Relaxed structures: amorphous Si91N9 at 2.375 g/cm³

A learned potential made each cell by melting and quenching, and DFT then relaxed it at 0 K.

A cell of the glass, at a fixed density (N10Si94), relaxed in r2SCAN+rVV10:
104
Lattice="12.48 0 0 0 12.48 0 0 0 12.48" pbc="T T T"
Si 9.957 2.434 0.009
Si 2.293 8.459 0.17
Si 5.353 2.846 0.279
Si 12.074 3.222 0.674
Si 0.413 7.105 0.809
Si 9.321 9.229 0.881
Si 3.634 4.419 1.008
Si 7.981 1.788 1.21
Si 9.232 5.619 1.193
Si 6.49 9.464 1.16
Si 0.724 1.315 1.366
N 6.64 2.907 1.516
Si 5.221 6.033 1.528
Si 3.859 11.924 1.711
Si 11.787 11.99 1.692
Si 6.099 11.613 1.815
Si 3.255 9.595 1.932
Si 11.187 8.31 2.011
N 8.069 9.544 2.02
Si 11.29 4.595 2.351
Si 5.092 8.213 2.59
N 8.413 1.092 2.713
Si 6.421 4.269 2.675
Si 0.82 5.818 2.748
Si 9.938 0.256 3.061
Si 2.559 4.242 3.073
Si 12.128 10.133 3.116
Si 7.958 5.937 3.194
Si 1.73 2.085 3.324
N 6.77 11.576 3.453
Si 7.997 10.374 3.565
Si 3.405 0.545 3.713
N 10.593 3.684 3.69
Si 1.77 9.531 3.691
N 9.435 11.274 3.947
Si 7.255 0.691 4.023
Si 10.383 7.161 4.033
Si 10.717 2.088 4.449
Si 9.652 4.944 4.468
Si 1.404 7.36 4.5
N 7.583 9.216 4.817
Si 5.185 1.534 4.934
Si 5.886 8.679 4.871
Si 10.593 10.294 4.903
Si 5.887 3.833 5.022
Si 2.547 11.239 5.023
Si 3.164 5.073 5.238
Si 0.448 2.003 5.3
N 2.718 6.734 5.471
Si 9.072 8.509 5.464
N 4.874 5.13 5.632
Si 8.723 1.563 5.664
Si 12.004 7.752 5.773
Si 4.525 10.479 6.041
Si 5.338 6.737 6.309
Si 1.019 12.444 6.371
Si 1.321 3.889 6.457
Si 7.621 3.403 6.646
Si 12.223 5.636 6.731
Si 11.398 11.442 6.735
Si 4.817 0.193 6.932
Si 9.633 4.916 6.853
Si 9.364 0.017 7.238
Si 3.15 7.314 7.216
Si 9.03 7.1 7.559
Si 0.816 7.443 7.798
Si 3.977 9.391 8.018
Si 2.601 0.199 8.109
Si 6.774 6.9 8.184
Si 7.739 10.977 8.253
Si 10.757 3.626 8.605
Si 0.689 3.525 8.712
Si 6.229 0.223 8.807
Si 7.18 2.385 8.812
Si 6.205 9.127 8.804
Si 9.375 1.654 8.92
Si 11.397 10.604 8.86
Si 3.508 6.357 9.518
Si 1.329 1.451 9.643
Si 0.113 8.775 9.579
Si 3.067 10.899 9.601
Si 9.279 10.056 9.728
Si 5.762 5.596 9.935
Si 9.748 7.625 9.921
Si 1.487 5.21 10.182
Si 12.08 12.447 10.154
Si 10.166 5.084 10.367
N 11.442 7.748 10.393
Si 6.573 3.58 10.75
Si 5.143 11.869 10.73
Si 10.069 0.759 10.918
Si 1.436 9.937 11.114
Si 12.077 6.3 11.167
Si 5.744 9.568 11.224
Si 4.107 7.836 11.314
Si 8.625 4.215 11.818
Si 9.346 11.105 11.79
Si 2.058 1.657 11.867
Si 6.187 6.727 11.956
Si 11.995 11.058 12.006
Si 1.718 3.959 12.131
Si 8.559 7.359 12.1
Si 4.169 0.815 12.314
Si 7.243 12.408 12.343

A cell of the glass, at a fixed density (N8Si90), relaxed in r2SCAN+rVV10:
98
Lattice="12.2663 0 0 0 12.2663 0 0 0 12.2663" pbc="T T T"
Si 12.257 1.49 0.02
Si 6.164 11.75 0.25
N 11.835 5.192 0.672
Si 1.756 2.884 0.772
Si 11.725 8.191 0.795
Si 4.563 10.042 0.809
Si 2.803 11.52 0.821
Si 10.389 6.181 1
Si 3.557 1.438 1.153
Si 10.825 10.336 1.422
Si 1.689 7.613 1.458
Si 11.863 0.141 1.856
Si 0.757 4.696 1.88
Si 7.734 9.128 2.199
Si 8.796 2.302 2.29
Si 6.19 5.389 2.251
N 1.765 6.051 2.328
Si 6.75 11.351 2.43
N 9.665 5.747 2.528
Si 1.458 11.295 2.727
Si 8.353 4.559 2.781
Si 4.45 8.907 2.972
Si 10.891 1.859 3.216
Si 6.299 7.576 3.162
Si 4.232 1.914 3.326
Si 1.206 9.011 3.331
Si 9.754 9.64 3.324
Si 4.444 4.314 3.375
Si 7.743 0.718 3.693
Si 11.929 3.959 3.858
Si 2.698 5.887 3.855
Si 4.983 10.942 3.883
Si 3.043 0.033 4.146
Si 10.567 6.01 4.05
Si 11.444 8.238 4.247
Si 2.934 8.082 4.579
Si 9.098 11.375 4.772
Si 5.936 1.488 4.976
Si 5.876 3.778 5.144
Si 8.106 4.204 5.068
Si 10.586 0.844 5.301
Si 7.036 7.761 5.339
Si 8.811 6.288 5.667
Si 0.682 3.383 5.897
Si 2.283 5.03 6.1
Si 7.721 9.938 6.098
Si 5.587 11.055 6.138
Si 0.427 1.146 6.327
Si 9.362 2.645 6.268
Si 2.444 0.107 6.421
N 5.568 0.557 6.437
Si 11.641 8.374 6.62
Si 4.613 4.837 6.677
Si 5.517 6.968 7.043
Si 3.446 7.962 6.958
Si 11.145 3.88 7.314
N 2.305 10.878 7.334
Si 9.441 8.995 7.444
Si 4.31 1.146 7.588
Si 3.945 10.129 7.601
Si 11.273 6.221 7.736
Si 9.088 6.757 7.907
Si 0.852 10.037 7.925
Si 2.1 6.252 8.201
Si 8.36 1.872 8.256
N 11.79 11.175 8.301
Si 4.781 3.345 8.38
Si 12.074 0.65 8.48
Si 10.238 10.57 8.901
Si 10.514 2.306 9.032
Si 8.154 11.912 9.076
Si 6.986 3.491 9.244
Si 5.944 10.759 9.268
Si 5.927 7.032 9.37
Si 7.852 5.718 9.524
Si 3.207 4.567 9.564
Si 0.105 6.55 9.729
Si 4.475 0.179 9.813
Si 1.713 9.38 10.119
Si 1.139 1.089 10.302
N 10.592 9.855 10.445
Si 1.661 3.359 10.766
Si 11.881 8.7 10.793
Si 6.007 8.94 10.765
Si 2.501 11.529 10.755
Si 4.397 6.04 10.861
Si 11.993 4.688 11.235
Si 10.586 2.816 11.277
Si 8.223 12.108 11.424
Si 6.678 3.101 11.526
Si 3.107 7.926 11.556
Si 5.101 1.42 11.73
Si 8.436 6.298 11.757
N 4.537 8.925 11.75
Si 9.523 10.216 11.787
Si 7.91 8.584 12.139
Si 6.253 5.306 12.245
Si 8.622 2.04 12.254

A cell of the glass, at a fixed density (N10Si93), relaxed in r2SCAN+rVV10:
103
Lattice="12.4378 0 0 0 12.4378 0 0 0 12.4378" pbc="T T T"
Si 7.311 0.968 0.007
Si 11.106 9.657 0.072
Si 10.884 11.927 0.083
Si 2.297 6.624 0.175
Si 0.78 0.029 0.287
Si 10.923 6.969 0.855
Si 5.335 9.546 1.348
Si 4.384 11.802 1.292
N 0.116 3.073 1.388
Si 4.882 3.594 1.411
Si 2.198 10.89 1.379
N 11.383 8.571 1.465
Si 7.675 9.604 1.47
Si 8.57 4.08 1.832
Si 6.547 5.205 1.76
Si 0.869 1.567 1.945
Si 3.226 5.292 1.889
Si 7.654 11.881 2.136
Si 9.954 12.176 2.203
Si 10.393 5.372 2.394
N 4.596 8.56 2.64
Si 4.849 1.534 2.7
Si 12.162 4.007 2.846
Si 12.026 8.961 3.048
Si 4.526 6.877 3.06
N 6.064 6.119 3.186
Si 11.616 0.801 3.399
Si 8.402 8.331 3.384
Si 2.66 1.977 3.468
Si 1.693 10.087 3.466
Si 1.943 4.272 3.564
Si 8.595 2.858 3.797
Si 10.773 10.745 3.866
Si 10.146 6.937 4
N 11.81 7.583 4.088
Si 3.722 9.149 4.065
Si 10.858 2.713 4.358
Si 7.138 6.546 4.531
N 11.882 11.943 4.543
Si 6.613 1.794 4.589
Si 7.034 11.261 4.59
Si 8.947 9.912 5.041
Si 0.996 11.521 5.216
Si 7.69 4.3 5.408
N 6.943 0.32 5.506
Si 2.399 5.168 5.632
Si 3.583 7.208 5.57
Si 2.459 1.039 5.65
N 6.27 3.169 5.667
Si 5.377 9.828 5.678
Si 11.949 7.779 5.844
Si 9.584 7.847 6.109
Si 5.806 7.549 6.212
Si 11.117 2.212 6.586
Si 0.554 9.709 6.719
Si 2.985 3.243 6.87
Si 0.591 5.882 6.87
Si 7.467 0.173 7.197
Si 5.354 3.148 7.201
Si 3.624 0.054 7.5
Si 2.576 8.617 7.466
Si 8.54 4.031 7.632
Si 11.976 0.347 7.694
Si 9.116 1.771 7.71
Si 12.045 3.988 7.798
Si 4.302 10.27 7.809
Si 11.09 10.627 7.88
Si 8.665 10.421 7.963
Si 8.601 7.999 8.195
Si 5.604 1.098 8.393
Si 6.457 7.013 8.433
Si 1.649 0.771 8.622
Si 6.564 4.648 8.611
Si 1.552 3.089 8.723
Si 1.828 6.726 8.743
Si 10.257 4.673 9.114
Si 10.378 1.154 9.64
Si 10.123 6.934 9.662
Si 12.416 7.317 10.045
Si 5.447 10.521 10.018
Si 11.627 11.363 10.017
Si 7.897 10.606 10.206
N 0.857 10.797 10.229
Si 3.32 5.879 10.571
Si 5.354 7.078 10.569
Si 1.875 12.211 10.699
Si 5.505 1.33 10.822
Si 10.556 3.13 10.928
N 3.473 4.18 10.863
Si 6.93 4.21 10.896
Si 2.166 2.943 10.974
Si 0.542 9.298 11.101
Si 8.993 0.004 11.169
Si 4.156 12.034 11.331
Si 4.874 3.41 11.539
Si 4.614 9 11.569
Si 9.109 7.029 11.773
Si 8.842 9.276 11.894
Si 0.151 6 12.016
Si 6.956 6.184 12.044
Si 0.144 3.631 12.127
Si 8.518 2.993 12.18
Si 2.428 8.967 12.414

A cell of the glass, at a fixed density (N8Si90), relaxed in r2SCAN+rVV10:
98
Lattice="12.2663 0 0 0 12.2663 0 0 0 12.2663" pbc="T T T"
Si 4.569 2.599 0
Si 9.937 4.653 0.249
Si 1.636 6.124 0.474
Si 4.009 0.349 0.603
Si 0.737 2.127 0.718
Si 3.263 7.91 1.064
Si 9.327 6.758 1.243
Si 9.195 1.089 1.707
Si 6.651 9.396 1.724
Si 0.824 10.971 1.829
Si 2.086 0.677 1.91
Si 6.433 5.458 1.919
Si 4.753 3.787 2.007
Si 5.53 11.486 1.958
Si 9.953 3.308 2.145
Si 5.297 7.505 2.235
Si 10.63 11.413 2.184
Si 12.178 3.187 2.554
Si 1.005 5.291 2.658
Si 8.8 9.94 2.715
Si 7.156 0.671 2.804
Si 2.331 9.412 2.866
Si 3.163 4.829 3.431
Si 9.024 7.745 3.405
Si 6.048 2.553 3.568
Si 4.284 10.603 3.736
Si 7.116 4.555 4.116
Si 1.98 1.27 4.185
Si 4.23 6.784 4.197
Si 9.4 4.242 4.257
Si 12.038 1.806 4.429
Si 7.878 11.405 4.372
Si 10.823 12.049 4.401
Si 0.25 6.512 4.567
Si 10.239 6.361 4.812
Si 1.14 8.718 4.8
Si 3.003 3.165 5.03
Si 7.282 7.977 5.096
Si 6.1 9.975 5.123
N 9.24 12.134 5.205
Si 3.569 12.202 5.249
Si 4.874 1.867 5.425
Si 5.931 6.027 5.564
Si 11.124 3.518 5.729
Si 12.072 10.534 5.742
Si 2.975 7.782 5.925
Si 0.919 5.49 6.633
Si 9.428 0.12 6.931
N 2.496 6.373 6.853
Si 8.504 8.644 7.003
Si 1.939 3.437 7.064
N 5.257 5.542 7.132
Si 9.775 6.675 7.147
Si 10.265 10.2 7.274
Si 10.658 2.046 7.413
Si 4.203 9.117 7.444
Si 3.287 11.259 7.36
Si 5.77 2.145 7.541
Si 0.988 11.581 7.576
Si 3.655 5.656 7.87
Si 0.632 1.713 7.979
Si 7.515 0.748 8.109
Si 6.246 4.44 8.051
Si 6.48 9.089 8.23
N 3.117 4.041 8.259
Si 8.427 5.205 8.318
Si 11.76 6.246 8.427
N 4.598 1.737 8.89
Si 11.922 10.128 8.924
Si 9.581 3.362 8.978
Si 6.454 11.26 9.122
Si 4.293 0.006 9.196
N 3.752 6.486 9.377
Si 0.736 8.055 9.375
Si 3.17 8.135 9.393
Si 3.984 3.235 9.486
N 5.452 4.335 9.706
Si 7.996 2.091 10.002
Si 0.304 2.807 10.067
Si 6.647 7.688 10.099
Si 11.083 4.606 10.193
Si 8.527 6.468 10.36
Si 4.947 6.01 10.599
Si 6.43 3.458 11.022
Si 11.621 11.27 10.953
N 3.378 3.158 11.091
Si 9.759 10.006 11.09
Si 7.751 11.095 11.052
Si 3.103 11.346 11.125
Si 11.397 1.255 11.403
Si 4.012 9.205 11.404
Si 1.81 3.721 11.615
Si 10.171 7.798 11.61
Si 8.972 0.898 11.699
Si 0.328 7.864 11.673
Si 6.376 9.273 11.734
Si 1.081 10.192 11.937
Si 7.691 5.108 12.142

A cell of the glass, at a fixed density (N10Si93), relaxed in r2SCAN+rVV10:
103
Lattice="12.4378 0 0 0 12.4378 0 0 0 12.4378" pbc="T T T"
Si 0.375 5.469 0.045
N 7.575 1.892 0.088
Si 8.834 4.634 0.064
Si 4.207 9.036 0.106
Si 11.24 0.324 0.233
Si 10.859 9.738 0.167
Si 6.397 9.94 0.158
Si 4.389 1.321 0.286
Si 2.448 10.567 0.529
Si 4.251 3.63 0.859
Si 11.055 2.574 0.955
Si 6.746 6.868 1.5
Si 2.1 3.244 1.635
Si 7.317 1.538 1.817
N 10.783 9.906 1.932
Si 5.343 0.249 2.097
Si 4.664 7.975 2.097
Si 1.273 5.343 2.22
Si 10.769 11.642 2.225
Si 5.716 4.836 2.303
Si 6.734 10.774 2.298
N 10.704 3.283 2.52
Si 9.29 4.348 2.555
Si 2.071 10.808 2.877
Si 8.505 12.276 2.945
Si 7.285 3.404 3.147
Si 2.885 6.824 3.061
Si 8.413 7.603 3.132
Si 10.587 8.802 3.278
Si 1.233 1.949 3.371
Si 0.266 12.248 3.358
N 0.207 5.121 3.587
N 12.125 7.918 3.569
Si 11.987 3.506 3.739
Si 1.382 8.569 3.711
Si 5.529 9.377 3.763
Si 3.88 12.287 3.833
Si 4.444 5.423 4.216
Si 9.566 5.944 4.247
Si 11.819 6.401 4.432
Si 2.926 1.658 4.927
Si 7.006 8.096 4.967
Si 7.967 0.686 5.24
Si 6.661 2.758 5.303
Si 10.15 9.901 5.335
Si 11.516 11.875 5.345
Si 4.888 10.898 5.398
Si 4.292 3.486 5.526
Si 11.587 2.996 6.015
Si 5.75 6.309 6.022
Si 1.681 8.799 5.988
Si 10.122 1.179 6.164
N 12.159 6.234 6.16
Si 9.019 5.802 6.536
Si 8.108 9.478 6.47
Si 12.179 9.983 6.523
Si 3.022 10.563 6.75
Si 6.828 11.608 6.734
Si 7.188 4.503 6.771
Si 2.705 0.584 6.972
Si 11.121 5.069 7.056
Si 1.058 6.762 7.144
N 4.59 6.532 7.387
Si 0.926 2.156 7.507
Si 3.714 4.994 7.514
N 2.01 5.38 7.658
Si 4.923 0.483 8.012
Si 8.596 7.673 7.99
Si 9.903 1.102 8.487
Si 0.117 11.138 8.487
Si 8.534 11.632 8.581
Si 1.411 4.086 8.777
Si 3.527 9.648 8.836
Si 4.703 7.557 8.861
Si 12.175 0.888 9.033
Si 7.305 3.776 9.002
Si 10.49 10.447 9.071
Si 0.231 7.575 9.163
Si 5.591 2.254 9.403
Si 11.402 4.668 9.416
Si 10.406 8.183 9.392
Si 3.778 3.816 9.547
Si 9.48 3.043 9.62
Si 6.909 7.307 9.705
Si 1.308 9.592 9.668
Si 4.38 11.554 9.845
N 7.958 11.143 10.177
Si 6.902 5.177 10.833
Si 3.681 7.167 11.031
Si 9.508 11.257 11.021
Si 6.452 11.52 10.951
Si 0.648 0.997 11.216
Si 1.314 7.153 11.224
Si 4.567 5.013 11.405
Si 2.821 0.008 11.533
Si 6.287 1.303 11.459
Si 10.696 5.713 11.571
Si 9.808 7.871 11.644
N 9.765 0.376 11.707
Si 9.207 2.062 11.86
Si 7.463 7.998 11.892
Si 0.727 9.372 11.941
Si 0.597 3.135 12.302

A cell of the glass, at a fixed density (N8Si89), relaxed in r2SCAN+rVV10:
97
Lattice="12.2226 0 0 0 12.2226 0 0 0 12.2226" pbc="T T T"
N 1.688 1.527 0.023
Si 10.658 5.386 0.096
Si 4.784 9.228 0.211
Si 0.278 2.562 0.252
Si 7.23 6.631 0.428
Si 4.535 3.635 0.456
Si 6.429 0.11 0.782
Si 3.174 10.797 0.762
Si 6.933 10.081 0.867
Si 0.42 4.78 1.078
Si 11.64 11.284 1.139
Si 3.609 5.566 1.322
Si 5.124 7.29 1.55
Si 9.035 5.918 1.838
Si 11.472 1.282 1.886
Si 1.478 8.184 1.892
Si 9.22 1.547 2.115
Si 4.78 2.526 2.548
Si 11.822 9.406 2.562
Si 9.77 8.131 2.877
Si 8.032 9.843 2.939
Si 5.482 0.319 2.956
Si 8.659 3.685 3.013
Si 0.644 6.121 2.997
Si 6.674 6.172 3.074
Si 3.633 11.014 3.052
Si 4.234 8.637 3.4
Si 2.714 5.287 3.478
Si 0.806 1.578 3.647
Si 6.37 3.904 3.552
Si 2.77 2.967 3.711
Si 8.879 11.963 3.839
Si 6.254 9.248 4.411
Si 1.818 11.746 4.407
Si 0.24 10.056 4.703
Si 6.86 0.37 4.904
Si 3.988 6.698 4.869
Si 7.262 7.296 5.063
Si 9.565 3.518 5.196
Si 9.534 7.726 5.189
N 6.175 3.848 5.3
Si 11.723 2.545 5.396
Si 0.126 5.958 5.35
Si 10.612 11.32 5.581
Si 2.826 2.579 6.011
Si 10.119 5.639 6.047
Si 6.862 2.442 6.077
Si 5.516 5.275 6.058
Si 0.841 8.107 6.075
Si 6.241 10.701 6.242
N 8.563 2.623 6.365
Si 2.566 0.278 6.505
N 6.693 6.448 6.483
Si 0.884 4.028 6.57
Si 9.872 9.47 6.843
Si 3.018 7.568 6.87
Si 11.305 0.928 7.015
N 4.663 4.737 7.454
Si 4.304 11.273 7.515
N 5.98 2.297 7.568
Si 4.4 3.033 7.606
Si 7.69 9.434 7.743
Si 9.317 1.927 7.806
Si 7.287 7.02 8.035
Si 11.853 8.641 7.974
Si 1.145 0.844 8.289
Si 9.303 5.775 8.285
Si 3.791 5.909 8.419
Si 3.459 9.29 8.428
N 8.19 0.844 8.636
Si 0.242 4.769 8.85
Si 6.62 1.587 9.017
Si 11.221 6.744 9.082
Si 2.794 2.495 9.293
Si 9.343 3.644 9.364
Si 1.363 9.303 9.547
Si 5.326 11.953 9.541
Si 5.637 6.594 9.716
Si 2.319 4.753 9.779
Si 7.048 10.287 9.808
Si 0.729 11.495 9.972
Si 5.07 8.823 10.147
Si 8.617 12.164 10.104
Si 10.669 11.134 10.377
Si 7.478 3.108 10.66
Si 11.241 3.704 10.676
Si 11.32 7.348 11.322
Si 6.18 4.892 11.394
Si 3.237 1.997 11.527
Si 7.839 8.675 11.487
Si 10.051 9.228 11.451
Si 4.521 0.077 11.708
Si 1.292 7.972 11.652
Si 2.033 5.783 11.86
Si 8.191 1.331 12.113
N 10.521 10.784 12.14
Si 1.341 11.988 12.153
